Relaxed surfaces of ZnS2SeK4 (P-1)

Miller indices refer to the conventional cell with roughly a = 8.6 Å, b = 8.1 Å, c = 9.0 Å, alpha = 97.2°, beta = 52.0°, gamma = 90.0°. A slab's termination, or an adsorbate's site, needn't be the most stable one. Unless it was free, the lattice is the bulk crystal's, which may come from another functional.

A (001) slab (16 K, 8 S, 4 Se and 4 Zn atoms), relaxed in r2SCAN:
32
Lattice="7.8351 0 0 0.0228 8.6451 0 0 0 28.0629" pbc="T T F"
K 0.336 8.21 7.871
S 6.07 1.753 8.079
K 4.123 8.087 8.701
K 3.508 2.961 9.205
K 6.942 4.517 9.156
Se 2.063 5.753 9.344
Zn 6.775 1.219 10.206
S 1.414 0.97 10.488
S 6.445 7.492 10.613
Zn 0.998 7.249 11.001
Se 5.812 2.817 11.955
K 1.137 3.71 12.041
K 4.397 5.703 12.067
K 3.8 0.295 12.434
S 1.62 6.643 13.155
K 7.437 0.312 13.403
K 7.094 5.178 14.66
S 5.098 7.493 14.908
K 2.895 5.195 15.629
K 5.559 1.78 16.022
K 2.321 8.432 15.996
Se 0.884 2.674 16.108
Zn 5.72 6.887 17.062
S 0.273 6.643 17.45
S 5.282 4.52 17.575
Zn 7.756 4.271 17.857
Se 4.656 8.382 18.719
K 7.589 0.974 18.907
K 3.188 2.53 18.858
K 2.595 6.048 19.362
S 0.626 3.737 19.984
K 6.382 5.925 20.192

A (011) slab (24 K, 12 S, 6 Se and 6 Zn atoms), relaxed in r2SCAN with the first 18 atoms held:
48
Lattice="8.6451 0 0 -3.1786 11.3106 0 0 0 29.501" pbc="T T F"
Se 2.908 2.417 12.21
Se 2.559 8.893 12.535
S -2.193 10.156 13.236
K 5.095 6.97 13.291
K -0.317 7.671 13.305
Zn 4.118 10.769 13.259
K 0.589 11.212 14.126
S -1.151 4.813 14.166
K 0.367 2.012 14.383
K 5.12 3.072 15.118
S 6.638 0.27 15.335
K 1.72 5.183 15.374
Zn 6.836 5.625 16.242
K 2.625 8.723 16.196
K 5.859 9.425 16.21
S 4.502 6.238 16.265
Se -0.25 7.501 16.966
Se 2.58 2.666 17.291
Se 5.748 3.405 8.148
K -0.346 1.68 8.424
S 0.893 5.031 8.555
K 3.908 5.945 8.565
K 2.841 2.569 8.745
Zn -1.339 5.039 8.846
K 0.138 8.123 9.317
S -1.162 11.014 9.397
S 6.446 6.517 10.401
K 5.164 9.324 10.472
K 4.848 0.23 10.625
Zn 1.364 0.543 11.467
S 7.679 1.142 11.512
K 5.769 3.653 11.535
K 0.46 4.314 11.533
K 5.027 0.77 17.968
K -0.282 1.43 17.966
S 6.453 3.942 17.989
Zn 4.123 4.54 18.034
K 0.639 4.854 18.876
K 5.79 7.07 19.029
S 4.507 9.877 19.1
S 3.47 5.38 20.104
K 2.17 8.271 20.184
Zn 6.826 0.044 20.655
K 2.646 2.515 20.756
S 4.594 0.052 20.946
K -1.599 10.449 20.936
K 5.833 3.403 21.077
Se -0.261 1.679 21.353

A (010) slab (16 K, 8 S, 4 Se and 4 Zn atoms), relaxed in r2SCAN:
32
Lattice="7.644 0 0 3.5715 7.8729 0 0 0 30.8253" pbc="T T F"
K 7.207 5.802 8.14
K 3.901 3.43 8.518
S 4.229 6.586 9.113
Zn 1.714 0.714 9.226
Se 8.451 2.955 9.518
S 3.948 0.554 9.561
K 6.561 0.923 11.148
K 9.711 5.505 11.055
K 5.768 6.376 11.85
K 3.091 1.743 12.315
S 8.378 6.955 13.427
Se 3.879 4.514 13.739
S 0.633 0.761 13.956
K 8.171 3.859 14
Zn 10.466 6.732 14.435
K 5.201 1.517 15.307
K 6.014 6.356 15.518
Zn 0.749 1.141 16.39
K 3.044 4.014 16.825
S 10.582 7.112 16.869
Se 7.336 3.359 17.086
S 2.838 0.918 17.398
K 8.125 6.13 18.51
K 5.448 1.497 18.976
K 4.655 6.949 19.677
K 1.505 2.368 19.77
Se 2.765 4.918 21.307
S 7.267 7.318 21.265
Zn 9.502 7.159 21.599
S 6.986 1.287 21.712
K 7.315 4.443 22.307
K 4.008 2.071 22.685
